Relaxed structures: Fm-3m NaCl(110) on Fm-3m CeO2(110)

1 cell of NaCl(110) on 1 of CeO2(110), with [1-10] along [1-10]; the film is strained by −2.3% and −2.3% in the plane and +2.0% along its normal. The learned potential PET-MAD placed the film on the substrate, for up to three pairs of terminations. DFT then relaxed up to 6 Å on each side of the interface, with the rest of the substrate held and the rest of the film rigid, and the same atoms of each slab alone.

The strained slab of Fm-3m NaCl(110) alone (10 Cl and 10 Na atoms), relaxed in r2SCAN+rVV10:
20
Lattice="3.8341 0 0 0 5.4222 0 0 0 32" pbc="T T F"
Cl 3.819 5.002 6.95
Na 3.813 2.293 7.162
Na 1.901 5.005 8.925
Cl 1.898 2.292 9.026
Na 3.816 2.295 11.023
Cl 3.817 5.005 10.976
Cl 1.9 2.295 12.996
Na 1.9 5.006 12.996
Na 3.817 2.295 14.998
Cl 3.817 5.006 14.998
Cl 1.9 2.295 17.001
Na 1.9 5.006 17.001
Na 3.817 2.295 19.004
Cl 3.817 5.006 19.004
Cl 1.902 2.294 21.026
Na 1.898 5.006 20.971
Cl 3.815 5.004 22.974
Na 3.822 2.294 23.083
Na 1.895 5.005 24.84
Cl 1.905 2.292 25.05
